Relaxed surfaces of Fe4BeAs2 (I4/mcm)

Miller indices refer to the conventional cell with roughly a = 9.1 Å, c = 4.3 Å. A slab's termination, or an adsorbate's site, needn't be the most stable one. Unless it was free, the lattice is the bulk crystal's, which may come from another functional.

A (110) slab (8 As, 4 Be and 16 Fe atoms, net moment 40 μB), relaxed in r2SCAN:
28
Lattice="4.2615 0 0 2.1308 6.4591 0 0 0 27.0583" pbc="T T F"
As 2.131 5.599 7.125
Fe 4.262 5.787 8.398
Fe 4.262 0.904 8.616
As 4.262 3.299 8.777
Fe 2.131 1.891 9.523
Fe 2.131 4.622 9.451
Be 1.074 0.001 10.321
Be 3.187 0.001 10.321
Fe 4.262 4.571 11.019
Fe 4.262 1.88 11.07
As 2.131 3.265 11.602
Fe 2.131 0.796 12.2
Fe 2.131 5.685 12.193
As 4.262 1.343 13.542
As 4.262 5.116 13.516
Fe 2.131 0.774 14.866
Fe 2.131 5.663 14.859
As 2.131 3.194 15.456
Fe 4.262 1.888 16.04
Fe 4.262 4.579 15.989
Be 3.187 6.458 16.737
Be 5.336 6.458 16.737
Fe 2.131 4.568 17.535
Fe 2.131 1.837 17.607
As 4.262 3.16 18.281
Fe 4.262 5.555 18.442
Fe 4.262 0.672 18.66
As 2.131 0.86 19.934

A (211) slab (16 As, 8 Be and 32 Fe atoms, net moment 81.2 μB), relaxed in r2SCAN:
56
Lattice="6.8015 0 0 -2.0026 8.8641 0 0 0 26.289" pbc="T T F"
As 3.722 4.876 7.119
Fe -0.89 5.969 7.471
As -1.684 8.279 7.696
Be 0.32 4.012 7.951
Fe 2.4 3.229 8.364
Fe 0.037 1.808 8.552
Fe 1.794 5.604 8.626
Fe 5.067 3.791 8.859
Fe 4.344 6.268 9.238
Fe 0.079 7.57 9.198
Be -0.316 5.377 9.52
As 2.086 1.183 9.663
As 2.424 7.743 9.891
Fe 0.763 3.485 10.224
Fe 4.784 8.655 10.219
As 3.094 4.462 10.445
As 5.448 2.046 10.553
Be -1.023 6.747 10.991
Fe 1.114 5.951 11.178
Fe 5.392 4.534 11.351
Fe 0.451 8.432 11.594
Fe 3.659 6.533 11.788
Fe 0.745 1.507 11.97
Fe 5.025 0.153 12.145
Be -1.667 8.16 12.435
As 0.585 4.015 12.707
As 3.053 1.664 12.945
Fe 5.383 2.568 13.093
Fe -0.584 6.296 13.196
As 1.746 7.2 13.344
As 4.213 4.849 13.582
Be 6.466 0.704 13.854
Fe -0.226 8.711 14.144
Fe 4.054 7.357 14.319
Fe 1.14 2.331 14.501
Fe 4.348 0.432 14.695
Fe -0.593 4.33 14.938
Fe 3.685 2.914 15.111
Be 5.822 2.117 15.298
As -0.649 6.818 15.736
As 1.705 4.403 15.844
Fe 0.015 0.209 16.07
Fe 4.036 5.379 16.065
As 2.375 1.121 16.398
As 2.713 7.681 16.626
Be 5.115 3.487 16.769
Fe 4.72 1.294 17.091
Fe 0.455 2.596 17.051
Fe -0.268 5.073 17.43
Fe 3.005 3.26 17.663
Fe 4.762 7.056 17.737
Fe 2.398 5.635 17.925
Be 4.479 4.852 18.338
As 6.483 0.585 18.593
Fe 5.689 2.895 18.818
As 1.077 3.988 19.17

A (001) slab (20 As, 10 Be and 40 Fe atoms, net moment 104.8 μB), relaxed in r2SCAN:
70
Lattice="9.1346 0 0 0 9.1346 0 0 0 24.7939" pbc="T T F"
Be 0 0 7.22
As 6.111 1.548 7.843
As 1.548 3.023 7.843
As 7.587 6.111 7.843
As 3.023 7.587 7.843
Fe 1.915 0.627 8.259
Fe 8.507 1.915 8.259
Fe 3.892 2.56 8.325
Fe 6.575 3.892 8.325
Fe 2.56 5.243 8.325
Fe 5.243 6.575 8.325
Fe 0.627 7.219 8.259
Fe 7.219 8.507 8.259
Be 4.567 4.567 9.089
Be 0 0 9.271
Fe 5.443 2.747 10.242
Fe 2.747 3.691 10.242
Fe 6.387 5.443 10.242
Fe 3.691 6.387 10.242
Fe 7.296 0.894 10.252
As 3.353 1.167 10.298
Fe 0.894 1.839 10.252
As 7.968 3.353 10.298
As 1.167 5.782 10.298
Fe 8.241 7.296 10.252
As 5.782 7.968 10.298
Fe 1.839 8.241 10.252
Be 0 0 11.349
Be 4.567 4.567 11.321
Fe 1.937 0.712 12.397
As 5.97 1.42 12.397
Fe 8.422 1.937 12.397
Fe 3.85 2.641 12.397
As 1.42 3.164 12.397
Fe 6.493 3.85 12.397
Fe 2.641 5.284 12.397
As 7.714 5.97 12.397
Fe 5.284 6.493 12.397
Fe 0.712 7.198 12.397
As 3.164 7.714 12.397
Fe 7.198 8.422 12.397
Be 0 0 13.445
Be 4.567 4.567 13.473
Fe 7.296 0.894 14.542
As 3.353 1.167 14.496
Fe 0.894 1.839 14.542
As 7.968 3.353 14.496
As 1.167 5.782 14.496
Fe 8.241 7.296 14.542
As 5.782 7.968 14.496
Fe 1.839 8.241 14.542
Fe 5.443 2.747 14.552
Fe 2.747 3.691 14.552
Fe 6.387 5.443 14.552
Fe 3.691 6.387 14.552
Be 0 0 15.522
Be 4.567 4.567 15.705
Fe 1.915 0.627 16.535
Fe 8.507 1.915 16.535
Fe 3.892 2.56 16.469
Fe 6.575 3.892 16.469
Fe 2.56 5.243 16.469
Fe 5.243 6.575 16.469
Fe 0.627 7.219 16.535
Fe 7.219 8.507 16.535
As 6.111 1.548 16.951
As 1.548 3.023 16.951
As 7.587 6.111 16.951
As 3.023 7.587 16.951
Be 0 0 17.574

A (101) slab (12 As, 6 Be and 24 Fe atoms, net moment 61.1 μB), relaxed in r2SCAN:
42
Lattice="6.8015 0 0 0.6675 6.7687 0 0 0 25.0749" pbc="T T F"
As 7.134 4.468 7.252
Fe 3.141 0.31 7.373
Be 1.021 0.916 7.681
Fe 2.177 2.9 7.748
As 4.562 2.134 7.817
Fe 6.383 6.719 8.004
Fe 2.086 5.583 8.428
Fe 6.769 2.5 8.929
As 4.419 5.641 9.208
Fe 2.496 1.184 9.518
Be 0.37 0.328 9.658
Fe 6.767 5.032 9.805
As 1.955 3.558 10.12
Fe 5.021 0.912 10.195
Fe 2.462 5.854 10.972
As 5.548 3.173 11.128
Fe 0.745 1.723 11.436
Be 7.139 6.467 11.565
Fe 5.034 5.581 11.709
As 3.088 0.959 11.967
Fe 0.726 4.293 12.223
Fe 5.408 1.266 12.852
As 3.046 4.6 13.108
Fe 1.768 6.746 13.366
Be 6.464 5.861 13.51
Fe 5.389 3.836 13.639
As 0.586 2.386 13.947
Fe 4.339 6.474 14.103
Fe 1.113 4.647 14.88
As 4.179 2.001 14.955
Fe 6.169 0.527 15.27
Be 5.764 5.23 15.417
Fe 3.638 4.375 15.557
As 2.383 6.686 15.867
Fe 6.166 3.059 16.146
Fe 4.715 6.745 16.647
Fe 7.22 5.608 17.071
Fe 3.957 2.658 17.327
As 1.572 3.425 17.258
Be 5.113 4.643 17.394
Fe 2.993 5.249 17.702
As 5.801 1.091 17.823

A (321) slab (20 As, 10 Be and 40 Fe atoms, net moment 101.3 μB), relaxed in r2SCAN:
70
Lattice="6.8015 0 0 -3.3376 12.0036 0 0 0 25.7389" pbc="T T F"
As 0.203 3.705 7.116
Fe 0.68 1.294 7.263
Fe -0.88 11.491 7.362
Fe 5.071 0.108 7.67
As 3.072 1.828 7.66
Be -2.984 11.151 7.963
Fe 5.336 2.47 8.095
As 0.536 10.371 8.865
Be 6.501 0.833 9.179
As -0.997 7.142 9.193
Fe -1.769 9.578 9.223
Fe 1.114 2.641 9.28
Fe -0.656 4.649 9.263
Fe 1.826 0.094 9.562
Fe 3.696 3.343 9.746
As 3 8.205 9.824
Fe 4.348 0.792 9.919
Fe 2.747 10.709 9.94
As 1.733 4.999 10.009
Be 5.816 2.571 10.215
Fe 4.015 5.869 10.157
As 2.395 1.858 11.285
Be 5.138 4.268 11.271
Fe 0.072 0.917 11.406
Fe -0.215 6.044 11.379
Fe -1.91 8.005 11.414
As -2.079 10.621 11.49
Fe 0.464 3.515 11.694
Fe 2.352 6.746 11.871
As 1.517 11.583 12.04
Fe 3.013 4.236 12.122
Fe 4.734 2.192 12.179
Fe 2.718 9.3 12.196
As 0.407 8.343 12.269
Be 4.484 5.97 12.359
Be 3.779 7.675 13.38
Fe 5.545 4.345 13.543
As 1.054 5.301 13.47
Fe -1.552 9.409 13.617
Fe 3.529 11.453 13.56
As -0.056 2.062 13.699
Fe -0.89 6.899 13.868
Fe 0.998 10.13 14.045
As 3.54 3.024 14.249
Fe 4.727 0.724 14.333
Fe 3.372 5.64 14.325
Fe 1.677 7.6 14.36
Be 3.125 9.377 14.468
As -0.933 11.786 14.453
Be 2.447 11.073 15.524
Fe 4.248 7.775 15.582
As -0.272 8.646 15.73
Fe 0.451 0.849 15.819
Fe 5.516 2.936 15.799
As 5.263 5.44 15.915
Fe -2.234 10.301 15.993
Fe 2.973 1.547 16.177
Fe 3.23 4.067 16.516
As 2.459 6.502 16.546
Fe 2.117 8.996 16.476
Fe 0.348 11.004 16.459
Be 5.099 0.808 16.56
As 0.925 3.274 16.874
Fe 2.927 11.175 17.644
Be 4.445 2.493 17.775
Fe -0.272 1.533 18.069
As -1.611 11.817 18.079
Fe 2.341 2.154 18.377
Fe 4.119 0.347 18.476
As 1.258 9.94 18.623

A (001) slab (20 As, 10 Be and 40 Fe atoms, net moment 104.5 μB), relaxed in r2SCAN with the first 28 atoms held:
70
Lattice="9.1346 0 0 0 9.1346 0 0 0 23.7285" pbc="T T F"
Fe 1.874 0.77 10.266
As 5.908 1.34 10.266
Fe 8.365 1.874 10.266
Fe 3.798 2.693 10.266
As 1.34 3.227 10.266
Fe 6.441 3.798 10.266
Fe 2.693 5.337 10.266
As 7.794 5.908 10.266
Fe 5.337 6.441 10.266
Fe 0.77 7.261 10.266
As 3.227 7.794 10.266
Fe 7.261 8.365 10.266
Be 0 0 11.332
Be 4.567 4.567 11.332
Fe 7.261 0.77 12.397
As 3.227 1.34 12.397
Fe 0.77 1.874 12.397
Fe 5.337 2.693 12.397
As 7.794 3.227 12.397
Fe 2.693 3.798 12.397
Fe 6.441 5.337 12.397
As 1.34 5.908 12.397
Fe 3.798 6.441 12.397
Fe 8.365 7.261 12.397
As 5.908 7.794 12.397
Fe 1.874 8.365 12.397
Be 0 0 13.462
Be 4.567 4.567 13.462
Be 0 0 7.188
Be 4.567 4.567 7.188
As 3.109 1.458 7.947
As 7.677 3.109 7.947
As 1.458 6.025 7.947
As 6.025 7.677 7.947
Fe 7.259 0.692 8.228
Fe 0.692 1.875 8.228
Fe 5.259 2.692 8.228
Fe 2.692 3.876 8.228
Fe 6.443 5.259 8.228
Fe 3.876 6.443 8.228
Fe 8.443 7.259 8.228
Fe 1.875 8.443 8.228
Be 0 0 9.252
Be 4.567 4.567 9.252
As 5.778 1.21 14.437
As 1.21 3.357 14.437
As 7.924 5.778 14.437
As 3.357 7.924 14.437
Fe 1.834 0.867 14.56
Fe 8.268 1.834 14.56
Fe 3.701 2.733 14.56
Fe 6.401 3.701 14.56
Fe 2.733 5.434 14.56
Fe 5.434 6.401 14.56
Fe 0.867 7.301 14.56
Fe 7.301 8.268 14.56
Be 0 0 15.69
Be 4.567 4.567 15.69
Fe 7.126 0.668 16.481
Fe 0.668 2.009 16.481
Fe 5.236 2.558 16.481
Fe 2.558 3.899 16.481
Fe 6.576 5.236 16.481
Fe 3.899 6.576 16.481
Fe 8.466 7.126 16.481
Fe 2.009 8.466 16.481
As 3.02 1.547 16.998
As 7.587 3.02 16.998
As 1.547 6.115 16.998
As 6.115 7.587 16.998

A (301) slab (20 As, 10 Be and 40 Fe atoms, net moment 100.9 μB), relaxed in r2SCAN:
70
Lattice="9.0875 0 0 4.4965 7.8971 0 0 0 27.0993" pbc="T T F"
As 11.322 4.793 7.318
Fe 3.921 6.608 7.369
Be 0.793 0.469 7.962
Fe 7.772 1.249 8.074
Fe 10.072 2.734 8.209
As 8.285 6.424 8.412
Fe 10.83 7.02 8.388
As 5.314 1.287 8.502
Fe 2.844 0.801 9.015
Fe 5.911 6.586 9.241
Fe 3.556 5.254 9.342
Be 12.904 7.483 9.348
As 8.078 3.199 9.57
Fe 10.066 4.947 9.591
As 2.579 3.026 9.993
Fe 9.7 1.284 10.171
Fe 6.996 1.015 10.447
Fe 9.259 7.54 10.426
Be 11.342 6.635 10.546
As 5.358 4.639 10.813
Fe 7.794 5.414 10.762
As 6.784 7.679 11.287
Fe 4.347 6.89 11.435
Fe 9.661 3.457 11.636
Be 9.84 5.739 11.723
Fe 2.835 4.782 11.774
Fe 7.033 3.22 11.991
As 5.139 1.443 12.114
As 8.507 1.259 12.423
Fe 11.129 7.391 12.665
Be 8.339 4.848 12.93
Fe 6.265 5.801 12.916
Fe 8.542 7.131 12.967
Fe 4.778 3.669 13.224
As 2.281 2.864 13.369
As 3.809 5.96 13.73
Fe 10.4 5.154 13.875
Fe 6.635 1.693 14.132
Fe 8.913 3.022 14.183
Be 6.839 3.975 14.169
Fe 4.048 1.433 14.434
As 6.67 7.565 14.677
As 10.038 7.38 14.985
Fe 8.144 5.603 15.109
Fe 3.255 4.042 15.325
Be 5.337 3.084 15.376
Fe 5.516 5.366 15.463
Fe 1.742 1.933 15.664
As 8.394 1.144 15.812
Fe 7.384 3.409 16.337
As 9.82 4.184 16.286
Be 3.835 2.189 16.554
Fe 5.918 1.283 16.673
Fe 8.181 7.808 16.653
Fe 5.477 7.539 16.928
As 3.511 5.797 17.106
Fe 5.111 3.877 17.509
As 7.099 5.624 17.529
Be 2.274 1.341 17.751
Fe 2.534 3.569 17.757
Fe 9.266 2.238 17.858
Fe 7.836 0.126 18.084
As 9.863 7.537 18.597
Fe 4.347 1.804 18.711
As 6.892 2.4 18.687
Fe 5.106 6.09 18.891
Fe 7.405 7.575 19.025
Be 0.8 0.458 19.137
Fe 2.168 2.215 19.731
As 3.855 4.031 19.782
